Relaxed structures from a DFT study of these cases:
- interstitial H in Mo2C (Pbcn)
- a neutral C vacancy in Mo2C (Pbcn)
- H trapped at a vacancy of C in Mo2C (Pbcn)
- a neutral Mo vacancy in Mo2C (Pbcn)
- H trapped at a vacancy of Mo in Mo2C (Pbcn)
- H migration by the interstitial mechanism in Mo2C (Pbcn)

They can include metastable forms, forms that only their symmetry keeps from distorting, and reference structures, such as a clean host or a free molecule. Many lattices were held, and may come from another functional. Learned potentials proposed many of the starting structures, and made any amorphous part.

A supercell (48 C, 1 H and 95 Mo atoms), relaxed in r2SCAN:
144
Lattice="0 -6.053 -10.4277 0 -6.053 10.4277 -14.1713 -6.053 0" pbc="T T T"
C -2.301 -6.822 -9.158
C -9.446 -9.818 -9.125
Mo -10.607 -11.36 -8.23
Mo -5.93 -8.339 -8.229
Mo -1.17 -5.37 -8.24
Mo -13.014 -12.844 -7.414
Mo -8.25 -9.822 -7.404
Mo -3.57 -6.778 -7.414
C -11.812 -11.365 -6.519
C -9.454 -8.335 -6.513
C -4.719 -8.336 -6.521
C -2.356 -5.316 -6.529
Mo -10.599 -12.844 -5.624
Mo -10.651 -9.818 -5.624
Mo -5.924 -9.817 -5.632
Mo -5.888 -6.798 -5.629
Mo -1.158 -6.8 -5.624
Mo -12.969 -14.392 -4.791
Mo -13.008 -11.368 -4.799
Mo -8.289 -11.368 -4.801
Mo -12.969 -8.336 -4.797
Mo -8.249 -8.337 -4.799
Mo -3.523 -8.339 -4.797
Mo -3.563 -5.314 -4.81
C -14.169 -15.877 -3.907
C -11.805 -12.848 -3.907
C -7.08 -12.85 -3.909
C -9.448 -9.819 -3.906
C -4.722 -9.821 -3.912
C -7.081 -6.792 -3.907
C -2.367 -6.794 -3.914
C -0.008 -3.776 -3.922
Mo -10.647 -14.393 -3.016
Mo -10.601 -11.366 -3.014
Mo -5.865 -11.371 -3.017
Mo -10.653 -8.333 -3.019
Mo -5.929 -8.345 -3.017
Mo -1.199 -8.335 -3.026
Mo -5.882 -5.307 -3.021
Mo -1.155 -5.328 -3.022
Mo -1.19 -2.315 -3.024
Mo -12.977 -15.884 -2.191
Mo -13.009 -12.846 -2.189
Mo -8.285 -12.842 -2.195
Mo -12.962 -9.822 -2.215
Mo -8.247 -9.817 -2.189
Mo -3.515 -9.799 -2.197
Mo -8.281 -6.792 -2.188
Mo -3.562 -6.789 -2.194
Mo -3.51 -3.74 -2.187
C -9.44 -14.383 -1.304
C -11.813 -11.363 -1.3
C -7.083 -11.361 -1.302
C -2.317 -11.408 -1.301
C -9.445 -8.34 -1.302
C -4.729 -8.336 -1.304
C -0.001 -8.338 -1.304
C -7.078 -5.305 -1.299
C -2.371 -5.306 -1.311
C -0.058 -2.296 -1.325
Mo -10.643 -15.873 -0.418
Mo -10.611 -12.846 -0.411
Mo -5.887 -12.848 -0.415
Mo -10.661 -9.809 -0.408
Mo -5.925 -9.819 -0.405
Mo -1.219 -9.83 -0.427
Mo -10.598 -6.793 -0.41
Mo -5.881 -6.789 -0.412
Mo -1.167 -6.795 -0.422
Mo -5.919 -3.755 -0.422
Mo -1.194 -3.769 -0.42
H -13.895 -6.573 -0.219
Mo -12.98 -14.392 0.413
Mo -8.244 -14.393 0.413
Mo -13.014 -11.353 0.418
Mo -8.287 -11.361 0.415
Mo -3.494 -11.394 0.408
Mo -13.012 -8.303 0.354
Mo -8.242 -8.341 0.416
Mo -3.512 -8.349 0.408
Mo -8.281 -5.311 0.418
Mo -3.567 -5.312 0.412
Mo -3.5 -2.261 0.445
Mo -12.923 -17.338 0.471
C -11.814 -12.844 1.303
C -7.089 -12.845 1.305
C -9.453 -9.818 1.306
C -4.696 -9.849 1.288
C -0.042 -9.836 1.302
C -11.81 -6.81 1.299
C -7.074 -6.796 1.306
C -2.367 -6.795 1.303
C -4.709 -3.748 1.295
C -0.005 -3.739 1.299
Mo -10.649 -14.39 2.193
Mo -10.611 -11.363 2.199
Mo -5.882 -11.367 2.192
Mo -5.919 -8.351 2.186
Mo -10.648 -8.342 2.202
Mo -1.203 -8.339 2.193
Mo -5.884 -5.303 2.19
Mo -1.155 -5.322 2.192
Mo -1.227 -2.296 2.211
Mo -12.977 -15.873 3.014
Mo -13.014 -12.842 3.018
Mo -8.291 -12.846 3.024
Mo -12.978 -9.816 3.019
Mo -8.244 -9.822 3.022
Mo -3.521 -9.816 3.017
Mo -8.275 -6.803 3.02
Mo -3.566 -6.784 3.018
Mo -3.512 -3.754 3.016
C -14.17 -14.387 3.908
C -11.812 -11.365 3.915
C -7.08 -11.365 3.908
C -14.16 -8.337 3.915
C -9.447 -8.341 3.911
C -4.722 -8.339 3.906
C -7.082 -5.312 3.911
C -2.363 -5.311 3.908
Mo -10.62 -12.852 4.817
Mo -10.646 -9.824 4.805
Mo -5.924 -9.817 4.803
Mo -1.199 -9.821 4.79
Mo -5.883 -6.791 4.799
Mo -1.16 -6.796 4.802
Mo -1.199 -3.771 4.8
Mo -13.015 -11.36 5.629
Mo -8.283 -11.366 5.628
Mo -8.24 -8.34 5.63
Mo -3.517 -8.338 5.626
Mo -3.552 -5.31 5.637
C -9.445 -9.821 6.52
C -4.712 -9.817 6.521
C -2.355 -6.807 6.538
C -11.842 -12.844 6.552
Mo -10.606 -11.361 7.405
Mo -5.924 -8.343 7.414
Mo -1.187 -5.31 7.418
Mo -8.239 -9.815 8.235
Mo -3.594 -6.711 8.228
Mo -13.055 -12.855 8.261
C -11.807 -11.375 9.121
C -4.689 -8.305 9.132

A supercell (48 C, 1 H and 95 Mo atoms), relaxed in r2SCAN:
144
Lattice="0 -6.053 -10.4277 0 -6.053 10.4277 -14.1713 -6.053 0" pbc="T T T"
C -2.297 -6.822 -9.162
C -9.446 -9.821 -9.12
Mo -10.597 -11.372 -8.228
Mo -5.931 -8.34 -8.228
Mo -1.17 -5.372 -8.236
Mo -13.021 -12.842 -7.425
Mo -8.249 -9.824 -7.401
Mo -3.569 -6.779 -7.411
C -11.814 -11.37 -6.523
C -9.453 -8.337 -6.513
C -4.72 -8.336 -6.52
C -2.356 -5.316 -6.526
Mo -10.602 -12.844 -5.622
Mo -10.652 -9.82 -5.625
Mo -5.926 -9.817 -5.631
Mo -5.888 -6.797 -5.629
Mo -1.159 -6.802 -5.621
Mo -12.971 -14.39 -4.792
Mo -13.008 -11.365 -4.8
Mo -8.289 -11.37 -4.799
Mo -12.969 -8.337 -4.798
Mo -8.247 -8.338 -4.8
Mo -3.523 -8.336 -4.797
Mo -3.563 -5.314 -4.805
C -14.166 -15.877 -3.908
C -7.082 -12.853 -3.908
C -11.809 -12.846 -3.907
C -9.448 -9.82 -3.907
C -4.724 -9.818 -3.914
C -7.083 -6.791 -3.908
C -2.364 -6.793 -3.91
C -0.007 -3.768 -3.913
Mo -10.649 -14.391 -3.015
Mo -10.608 -11.363 -3.015
Mo -5.868 -11.37 -3.02
Mo -10.655 -8.335 -3.023
Mo -5.934 -8.344 -3.015
Mo -1.199 -8.337 -3.023
Mo -5.883 -5.308 -3.021
Mo -1.152 -5.323 -3.018
Mo -1.181 -2.304 -3.005
Mo -12.967 -15.874 -2.198
Mo -13.012 -12.844 -2.188
Mo -8.286 -12.844 -2.192
Mo -12.966 -9.81 -2.203
Mo -8.245 -9.815 -2.191
Mo -3.52 -9.787 -2.202
Mo -8.284 -6.792 -2.189
Mo -3.559 -6.786 -2.189
Mo -3.508 -3.74 -2.183
C -9.445 -14.384 -1.3
C -11.818 -11.358 -1.301
C -7.083 -11.361 -1.302
C -2.385 -11.393 -1.317
C -9.448 -8.34 -1.302
C -4.732 -8.333 -1.302
C -0.002 -8.343 -1.303
C -7.079 -5.305 -1.3
C -2.362 -5.302 -1.304
C -0.059 -2.239 -1.273
Mo -10.646 -15.87 -0.403
Mo -10.612 -12.843 -0.411
Mo -5.889 -12.849 -0.414
Mo -1.192 -9.876 -0.44
Mo -10.662 -9.812 -0.409
Mo -5.929 -9.819 -0.405
Mo -10.599 -6.794 -0.409
Mo -5.882 -6.788 -0.411
Mo -1.166 -6.804 -0.42
Mo -5.92 -3.756 -0.42
Mo -1.189 -3.754 -0.419
Mo -12.953 -17.377 0.412
Mo -12.976 -14.398 0.417
Mo -8.244 -14.394 0.416
Mo -13.018 -11.356 0.419
Mo -8.287 -11.361 0.415
Mo -3.501 -11.398 0.419
Mo -12.968 -8.353 0.356
Mo -3.517 -8.35 0.411
Mo -8.243 -8.342 0.416
Mo -8.278 -5.311 0.418
Mo -3.563 -5.313 0.414
Mo -3.502 -2.261 0.446
C -11.815 -12.846 1.303
C -7.09 -12.845 1.306
C -9.453 -9.819 1.307
C -4.7 -9.848 1.29
C -0.029 -9.847 1.302
C -11.826 -6.805 1.287
C -7.075 -6.797 1.306
C -2.363 -6.799 1.305
C -4.709 -3.75 1.297
C -0.01 -3.742 1.305
Mo -10.65 -14.393 2.195
Mo -10.612 -11.365 2.198
Mo -5.886 -11.365 2.192
Mo -1.203 -8.35 2.191
Mo -10.644 -8.335 2.198
Mo -5.918 -8.349 2.188
Mo -5.885 -5.304 2.19
Mo -1.153 -5.326 2.196
Mo -1.234 -2.297 2.217
Mo -12.973 -15.876 3.012
Mo -13.016 -12.848 3.017
Mo -8.29 -12.848 3.026
Mo -12.985 -9.819 3.025
Mo -8.246 -9.822 3.023
Mo -3.52 -9.817 3.018
Mo -8.279 -6.801 3.019
Mo -3.565 -6.786 3.018
Mo -3.51 -3.753 3.017
C -11.814 -11.368 3.914
C -7.081 -11.364 3.908
C -14.161 -8.336 3.915
C -9.45 -8.341 3.913
C -4.719 -8.34 3.908
C 0.001 -8.343 3.905
C -7.081 -5.314 3.912
C -2.363 -5.313 3.908
Mo -10.617 -12.852 4.813
Mo -10.649 -9.823 4.803
Mo -5.922 -9.817 4.804
Mo -1.202 -9.823 4.798
Mo -5.884 -6.793 4.8
Mo -1.159 -6.803 4.801
Mo -1.199 -3.774 4.802
Mo -13.018 -11.368 5.63
Mo -8.281 -11.364 5.628
Mo -8.242 -8.341 5.63
Mo -3.514 -8.342 5.629
Mo -3.551 -5.309 5.636
C -11.84 -12.847 6.547
C -9.448 -9.82 6.52
C -4.713 -9.818 6.524
C -2.353 -6.81 6.538
Mo -10.601 -11.367 7.396
Mo -5.929 -8.348 7.415
Mo -1.193 -5.305 7.421
Mo -8.243 -9.814 8.238
Mo -3.607 -6.718 8.216
Mo -13.063 -12.845 8.277
C -11.774 -11.369 9.113
C -4.692 -8.308 9.133
H -0.062 -5.637 9.497

A supercell (48 C, 1 H and 95 Mo atoms), relaxed in r2SCAN:
144
Lattice="0 -6.053 -10.4277 0 -6.053 10.4277 -14.1713 -6.053 0" pbc="T T T"
Mo -12.942 -11.349 -9.971
H -14.156 -12.731 -9.234
C -9.447 -9.814 -9.128
C -2.37 -6.821 -9.141
Mo -1.188 -5.368 -8.258
Mo -10.607 -11.35 -8.235
Mo -5.934 -8.34 -8.229
Mo -12.996 -12.857 -7.425
Mo -8.247 -9.82 -7.406
Mo -3.582 -6.773 -7.402
C -11.812 -11.367 -6.52
C -9.454 -8.336 -6.515
C -4.722 -8.337 -6.517
C -2.363 -5.313 -6.522
Mo -10.605 -12.845 -5.624
Mo -10.652 -9.818 -5.626
Mo -5.923 -9.817 -5.632
Mo -5.892 -6.798 -5.627
Mo -1.152 -6.789 -5.624
Mo -12.969 -14.392 -4.794
Mo -13.01 -11.364 -4.8
Mo -8.288 -11.366 -4.8
Mo -12.967 -8.338 -4.802
Mo -8.249 -8.336 -4.8
Mo -3.521 -8.337 -4.795
Mo -3.563 -5.313 -4.803
C -14.168 -15.877 -3.909
C -11.808 -12.844 -3.908
C -7.082 -12.849 -3.909
C -9.448 -9.819 -3.908
C -4.721 -9.82 -3.914
C -7.082 -6.79 -3.907
C -2.361 -6.791 -3.914
C -0.007 -3.766 -3.916
Mo -10.647 -14.391 -3.019
Mo -10.608 -11.359 -3.015
Mo -5.866 -11.37 -3.019
Mo -10.655 -8.333 -3.021
Mo -5.929 -8.344 -3.017
Mo -1.197 -8.333 -3.028
Mo -5.882 -5.305 -3.022
Mo -1.152 -5.32 -3.02
Mo -1.182 -2.305 -3.008
Mo -12.981 -15.89 -2.187
Mo -13.01 -12.846 -2.191
Mo -8.286 -12.841 -2.195
Mo -12.967 -9.807 -2.202
Mo -8.245 -9.816 -2.192
Mo -3.517 -9.796 -2.199
Mo -8.279 -6.793 -2.189
Mo -3.558 -6.784 -2.191
Mo -3.508 -3.739 -2.186
C -9.443 -14.382 -1.305
C -11.821 -11.358 -1.302
C -7.082 -11.36 -1.303
C -2.322 -11.411 -1.3
C -9.446 -8.34 -1.304
C -4.729 -8.333 -1.305
C -0.001 -8.34 -1.303
C -7.079 -5.304 -1.301
C -2.361 -5.299 -1.307
C -0.07 -2.219 -1.282
Mo -10.642 -15.867 -0.42
Mo -10.613 -12.842 -0.414
Mo -5.888 -12.849 -0.416
Mo -10.656 -9.816 -0.414
Mo -5.927 -9.816 -0.405
Mo -1.223 -9.83 -0.428
Mo -10.593 -6.79 -0.421
Mo -5.882 -6.787 -0.414
Mo -1.164 -6.796 -0.422
Mo -5.921 -3.755 -0.423
Mo -1.188 -3.749 -0.423
Mo -12.979 -14.4 0.413
Mo -8.245 -14.39 0.413
Mo -13.018 -11.355 0.417
Mo -8.284 -11.361 0.414
Mo -3.505 -11.382 0.4
Mo -12.991 -8.317 0.354
Mo -8.242 -8.339 0.417
Mo -3.513 -8.346 0.408
Mo -8.28 -5.309 0.416
Mo -3.562 -5.311 0.412
Mo -3.504 -2.272 0.441
C -11.819 -12.847 1.298
C -7.088 -12.845 1.305
C -9.45 -9.822 1.305
C -4.699 -9.843 1.289
C -0.03 -9.85 1.291
C -11.759 -6.814 1.296
C -7.075 -6.795 1.305
C -2.363 -6.795 1.304
C -4.71 -3.751 1.295
C -0.01 -3.738 1.302
Mo -10.652 -14.389 2.193
Mo -10.612 -11.366 2.194
Mo -5.884 -11.364 2.194
Mo -10.643 -8.35 2.205
Mo -5.919 -8.348 2.188
Mo -1.203 -8.345 2.189
Mo -5.883 -5.302 2.189
Mo -1.153 -5.322 2.194
Mo -1.23 -2.288 2.213
Mo -12.978 -15.879 3.008
Mo -13.015 -12.847 3.018
Mo -8.289 -12.847 3.025
Mo -12.979 -9.817 3.019
Mo -8.242 -9.822 3.022
Mo -3.522 -9.815 3.019
Mo -8.273 -6.801 3.021
Mo -3.565 -6.784 3.017
Mo -3.513 -3.753 3.017
C -14.17 -14.39 3.905
C -11.81 -11.366 3.909
C -7.08 -11.364 3.91
C -14.163 -8.335 3.915
C -9.445 -8.341 3.912
C -4.722 -8.336 3.91
C -7.083 -5.312 3.91
C -2.362 -5.31 3.908
Mo -10.616 -12.85 4.812
Mo -10.646 -9.825 4.802
Mo -5.923 -9.815 4.805
Mo -1.199 -9.823 4.789
Mo -5.881 -6.789 4.801
Mo -1.159 -6.795 4.799
Mo -1.199 -3.769 4.8
Mo -13.013 -11.358 5.623
Mo -8.286 -11.365 5.629
Mo -8.241 -8.339 5.629
Mo -3.513 -8.337 5.628
Mo -3.552 -5.312 5.636
C -11.838 -12.844 6.543
C -9.447 -9.819 6.52
C -4.712 -9.814 6.522
C -2.348 -6.806 6.54
Mo -10.615 -11.357 7.408
Mo -5.926 -8.342 7.415
Mo -1.178 -5.313 7.426
Mo -13.052 -12.852 8.25
Mo -8.242 -9.815 8.234
Mo -3.597 -6.708 8.223
C -11.816 -11.375 9.129
C -4.689 -8.304 9.13
